Relaxed structures from a DFT study of a free-standing (10-10) film of 12 cation layers cut from α (corundum, R-3c) Al2O3; indexed on a 4.8 × 4.8 × 13.0 Å cell, with 2 NH3 taken up on each face per 62 Å² cell

They can include metastable forms, forms that only their symmetry keeps from distorting, and reference structures, such as a clean host or a free molecule. Many lattices were held, and may come from another functional. Learned potentials proposed many of the starting structures, and made any amorphous part.

A film (48 Al, 12 H, 4 N and 72 O atoms), relaxed in r2SCAN+rVV10:
136
Lattice="4.7496 0 0 0 12.9631 0 0 0 33.1" pbc="T T F"
H 2.9 2.584 7.005
H 1.311 2.338 7.311
H 3.923 5.54 7.497
N 2.226 2.43 7.749
O 2.984 5.449 7.7
H 0.908 9.106 7.914
H 0.13 10.493 8.181
O 3.041 12.185 8.34
N 0.799 9.844 8.605
Al 2.386 0.802 8.822
Al 2.469 4.043 8.928
H 0.033 4.19 8.897
O 4.196 3.389 8.969
O 1.033 5.393 9.032
Al 2.481 6.579 9.114
O 3.981 7.533 9.12
O 0.677 0.951 9.212
Al 2.265 10.874 9.17
Al 4.727 8.858 10.196
Al 0.058 2.394 10.337
O 3.186 5.372 10.307
Al 0.054 6.257 10.328
O 1.482 7.616 10.276
O 3.304 1.116 10.37
O 3.172 9.859 10.353
O 1.487 11.801 10.43
O 1.71 3.22 10.47
Al 0.062 12.843 10.513
O 4.027 7.592 11.616
O 0.741 1.114 11.73
Al 2.41 4.556 11.739
Al 2.367 8.394 11.717
O 0.93 9.676 11.708
Al 2.407 1.944 11.78
O 3.871 3.227 11.763
O 0.77 5.425 11.846
Al 2.359 11.041 11.809
O 3.988 11.916 11.868
O 1.679 3.256 13.018
O 3.105 9.726 12.97
Al 0.026 4.088 13.116
O 3.322 5.405 13.113
Al 0.006 6.733 13.085
Al 0.011 10.541 13.09
Al 0 0.246 13.188
O 1.662 7.56 13.21
O 1.439 11.874 13.162
O 3.105 1.081 13.26
O 0.742 5.404 14.374
O 4.015 11.879 14.389
O 0.931 1.083 14.53
Al 2.391 2.411 14.509
Al 2.388 6.237 14.473
O 3.839 7.57 14.472
Al 2.383 8.876 14.476
Al 2.376 12.728 14.521
O 4.041 3.244 14.611
O 0.735 9.719 14.585
O 1.657 7.562 15.731
O 3.115 1.084 15.774
Al 0.009 8.4 15.843
Al 0.011 1.931 15.891
O 1.468 3.244 15.875
Al 0.011 4.566 15.855
O 3.302 9.726 15.851
Al 0.008 11.042 15.864
O 3.113 5.404 15.966
O 1.653 11.886 15.994
O 4.033 3.243 17.135
O 0.742 9.725 17.107
Al 2.385 4.081 17.246
O 0.927 5.403 17.226
Al 2.384 6.717 17.21
Al 2.388 10.569 17.237
O 3.843 11.884 17.249
Al 2.386 0.248 17.257
O 4.03 7.564 17.327
O 0.738 1.085 17.369
O 3.104 5.404 18.489
O 1.661 11.891 18.516
O 3.306 1.078 18.629
Al 0.008 2.411 18.628
Al 0.004 6.236 18.591
O 1.464 7.565 18.57
Al 0.019 8.882 18.58
Al 0.012 12.735 18.625
O 1.653 3.244 18.727
O 3.13 9.732 18.712
O 4.04 7.566 19.84
O 0.734 1.087 19.891
Al 2.396 8.401 19.913
O 0.956 9.737 19.939
Al 2.389 1.915 20.015
O 3.823 3.243 19.988
Al 2.37 4.56 19.985
Al 2.384 11.07 20.011
O 0.717 5.392 20.083
O 4.04 11.885 20.131
O 3.156 9.696 21.233
O 1.626 3.223 21.255
O 3.274 5.421 21.338
Al 4.738 6.704 21.32
Al 0.036 10.57 21.292
Al 0.028 0.255 21.383
Al 4.735 4.091 21.362
O 1.655 7.534 21.371
O 1.465 11.935 21.392
O 3.118 1.056 21.485
O 0.686 5.428 22.631
Al 2.333 8.768 22.587
O 3.84 7.532 22.73
O 0.908 9.81 22.671
O 3.973 11.752 22.747
O 0.913 1.032 22.825
Al 2.342 2.391 22.773
O 3.96 3.276 22.794
Al 2.337 6.254 22.763
Al 2.418 12.753 22.905
O 1.718 7.697 23.888
Al 0.13 10.738 23.931
O 3.164 1.116 23.981
Al 4.664 2.069 23.987
O 1.363 3.255 24.07
O 2.949 5.259 24.132
H 2.363 4.458 24.204
Al 4.676 4.606 24.174
Al 0.009 7.847 24.278
N 1.597 11.767 24.496
O 4.104 9.427 24.761
H 2.266 11.118 24.919
H 1.489 12.505 25.187
O 4.161 3.2 25.401
N 0.17 6.219 25.351
H 3.222 3.109 25.603
H 1.084 6.312 25.79
H 4.245 6.066 26.095

A film (48 Al, 12 H, 4 N and 72 O atoms), relaxed in r2SCAN+rVV10:
136
Lattice="4.7496 0 0 0 12.9631 0 0 0 33.3" pbc="T T F"
H 3.53 0.686 7.038
H 2.115 1.537 7.009
H 1.639 8.913 7.285
H 3.259 8.781 7.472
N 2.891 1.244 7.593
H 3.392 2.11 7.941
N 2.376 8.814 7.976
O 1.764 5.637 8.512
O 3.197 11.707 8.612
O 3.906 3.319 8.919
H 4.554 10.716 8.908
Al 2.378 7.184 9.027
O 0.439 9.977 9.114
Al 2.354 0.229 9.204
Al 2.202 10.382 9.203
O 0.717 0.948 9.329
Al 2.57 4.328 9.332
O 4.083 7.449 9.391
Al 4.727 2.472 10.237
O 3.312 1.036 10.526
O 1.597 3.314 10.549
O 1.444 7.61 10.547
Al 4.681 8.866 10.508
O 1.587 11.85 10.472
O 3.217 5.357 10.628
Al 4.684 6.338 10.678
O 3.041 9.698 10.671
Al 0.097 12.862 10.702
O 0.773 1.081 11.902
Al 2.4 1.913 11.909
O 3.826 3.183 11.886
O 4.013 7.594 11.907
O 0.884 9.708 11.932
Al 2.348 11.046 11.937
Al 2.384 4.545 11.981
O 0.754 5.419 12.042
Al 2.343 8.407 11.973
O 4.004 11.883 12.022
O 1.656 3.239 13.174
O 3.077 9.734 13.205
Al 4.74 4.038 13.267
O 3.313 5.378 13.344
Al 4.737 10.553 13.306
O 1.442 11.87 13.326
Al 0.007 0.251 13.352
O 3.105 1.071 13.429
Al 0.001 6.709 13.359
O 1.645 7.553 13.441
O 0.739 5.389 14.568
O 4.02 11.878 14.573
O 0.93 1.076 14.709
Al 2.38 2.391 14.676
Al 2.378 6.23 14.694
O 3.824 7.558 14.705
Al 2.37 8.882 14.698
Al 2.375 12.716 14.691
O 4.03 3.226 14.784
O 0.718 9.717 14.797
O 1.644 7.556 15.948
O 3.111 1.072 15.953
Al 0.004 4.549 16.042
Al 0.005 1.916 16.072
O 1.461 3.233 16.052
Al 4.749 8.4 16.061
O 3.293 9.724 16.064
Al 0.002 11.04 16.061
O 3.106 5.391 16.17
O 1.65 11.881 16.18
O 4.025 3.231 17.317
O 0.734 9.721 17.315
Al 2.381 0.242 17.439
Al 2.375 4.069 17.432
O 0.918 5.39 17.42
Al 2.376 6.706 17.42
Al 2.38 10.566 17.441
O 3.837 11.881 17.443
O 4.02 7.556 17.536
O 0.733 1.077 17.555
O 3.095 5.393 18.686
O 1.655 11.885 18.709
O 3.299 1.071 18.816
Al 4.749 2.403 18.814
Al 4.746 6.226 18.788
O 1.455 7.555 18.775
Al 0.011 8.875 18.787
Al 0.006 12.729 18.817
O 1.645 3.234 18.916
O 3.122 9.726 18.915
O 4.032 7.559 20.042
O 0.726 1.079 20.08
Al 2.388 8.394 20.116
O 0.949 9.731 20.14
Al 2.382 1.906 20.204
O 3.815 3.234 20.177
Al 2.361 4.55 20.178
Al 2.377 11.064 20.207
O 0.709 5.382 20.278
O 4.033 11.879 20.326
O 1.617 3.213 21.445
O 3.149 9.688 21.434
O 3.265 5.411 21.533
Al 4.73 6.695 21.519
Al 0.029 10.564 21.491
Al 0.02 0.248 21.575
Al 4.727 4.082 21.554
O 1.646 7.526 21.572
O 1.458 11.929 21.588
O 3.11 1.048 21.676
O 0.678 5.419 22.826
Al 2.327 8.761 22.789
O 3.832 7.522 22.929
O 0.902 9.805 22.871
O 3.965 11.745 22.944
O 0.905 1.024 23.018
Al 2.333 2.383 22.964
O 3.951 3.267 22.986
Al 2.328 6.246 22.959
Al 2.41 12.745 23.099
O 1.71 7.689 24.088
Al 0.122 10.731 24.129
O 3.156 1.108 24.173
Al 4.656 2.06 24.179
O 1.355 3.246 24.262
O 2.94 5.25 24.326
H 2.354 4.448 24.397
Al 4.667 4.597 24.367
Al 0.001 7.838 24.476
N 1.588 11.761 24.694
O 4.093 9.42 24.955
H 2.258 11.112 25.116
H 1.481 12.501 25.384
N 0.159 6.209 25.547
O 4.153 3.191 25.593
H 3.214 3.1 25.795
H 1.073 6.302 25.987
H 4.234 6.054 26.291

A film (48 Al, 12 H, 4 N and 72 O atoms), relaxed in r2SCAN+rVV10:
136
Lattice="4.7496 0 0 0 12.9631 0 0 0 33.5" pbc="T T F"
H 2.45 11.988 7.003
H 1.87 9.04 7.214
H 0.863 12.066 7.437
H 3.466 8.801 7.508
N 1.811 11.978 7.789
N 2.554 8.898 7.952
H 4.151 2.91 8.152
O 1.846 5.687 8.459
O 3.909 3.323 8.984
Al 2.406 7.266 9.014
Al 2.302 10.529 9.124
H 4.745 10.679 9.089
O 0.575 9.871 9.162
O 3.741 11.874 9.246
Al 2.279 0.13 9.314
O 0.763 1.084 9.342
Al 2.515 4.389 9.372
O 4.108 7.427 9.419
Al 0.03 2.37 10.447
O 3.272 1.117 10.518
Al 4.714 8.874 10.528
O 1.574 11.859 10.487
Al 4.701 12.736 10.536
O 1.578 3.392 10.561
O 3.265 5.318 10.646
O 1.473 7.579 10.564
Al 4.692 6.357 10.729
O 3.058 9.699 10.67
O 0.733 1.108 11.838
Al 2.393 1.9 11.944
O 3.828 3.189 11.922
O 4.027 7.595 11.936
Al 2.352 11.038 11.932
Al 2.391 4.554 12.016
Al 2.36 8.421 11.977
O 0.896 9.707 11.958
O 0.765 5.43 12.081
O 3.994 11.901 12.058
O 1.653 3.237 13.183
O 3.084 9.734 13.22
Al 0.006 0.243 13.303
Al 4.746 4.058 13.305
Al 4.737 10.564 13.317
O 1.442 11.882 13.318
O 3.101 1.074 13.432
O 3.318 5.385 13.368
Al 0.012 6.725 13.393
O 1.657 7.559 13.459
O 0.743 5.392 14.595
O 4.021 11.882 14.587
O 0.924 1.08 14.691
Al 2.379 2.387 14.693
Al 2.383 6.243 14.72
O 3.829 7.562 14.73
Al 2.371 8.892 14.71
Al 2.374 12.712 14.689
O 4.027 3.231 14.8
O 0.72 9.724 14.813
O 3.107 1.075 15.952
O 1.644 7.56 15.968
Al 0.005 1.91 16.068
O 1.46 3.235 16.065
Al 0.003 4.55 16.068
Al 0 8.41 16.084
O 3.292 9.726 16.082
Al 0 11.046 16.069
O 3.107 5.395 16.192
O 1.65 11.884 16.186
O 4.024 3.235 17.328
O 0.731 9.725 17.332
Al 2.38 0.236 17.434
Al 2.376 4.076 17.447
O 0.917 5.392 17.443
Al 2.373 6.716 17.444
Al 2.378 10.566 17.461
O 3.836 11.882 17.452
O 0.736 1.08 17.553
O 4.018 7.56 17.557
O 3.092 5.399 18.71
O 1.655 11.89 18.72
O 3.305 1.076 18.797
Al 0 2.399 18.816
Al 4.744 6.234 18.809
O 1.448 7.558 18.801
Al 0.003 8.885 18.809
Al 0.005 12.724 18.829
O 1.645 3.237 18.934
O 3.114 9.727 18.935
O 0.73 1.081 20.077
O 4.02 7.563 20.065
Al 2.375 8.407 20.146
Al 2.382 1.901 20.154
O 3.816 3.245 20.182
Al 2.361 4.563 20.202
O 0.938 9.738 20.159
Al 2.366 11.078 20.237
O 0.701 5.382 20.302
O 4.031 11.877 20.33
O 1.629 3.233 21.485
Al 4.717 6.709 21.534
O 3.129 9.697 21.461
Al 0.009 10.571 21.522
Al 0.026 0.24 21.597
O 3.148 1.071 21.604
Al 4.723 4.071 21.571
O 3.258 5.408 21.575
O 1.638 7.522 21.598
O 1.451 11.933 21.618
Al 2.473 2.254 22.804
O 0.666 5.418 22.836
Al 2.308 8.779 22.826
O 0.841 9.76 22.876
O 0.938 1.118 22.98
O 3.962 3.267 23.036
Al 2.306 6.25 23
O 3.818 7.507 22.959
O 3.973 11.803 22.955
Al 2.353 12.645 23.268
O 1.708 7.668 24.115
O 3.093 1.205 24.177
Al 0.195 10.788 24.172
Al 4.73 1.924 24.304
Al 4.575 4.734 24.304
O 2.812 5.139 24.394
Al 0.002 7.934 24.479
H 2.178 4.401 24.601
O 1.532 11.797 24.586
O 0.819 3.41 24.899
O 4.14 9.481 24.994
N 0.001 6.303 25.53
H 1.019 0.042 25.565
N 0.517 0.907 25.913
H 0.884 6.336 26.033
H 4.013 6.205 26.221
H 4.49 0.614 26.497
H 1.155 1.466 26.469
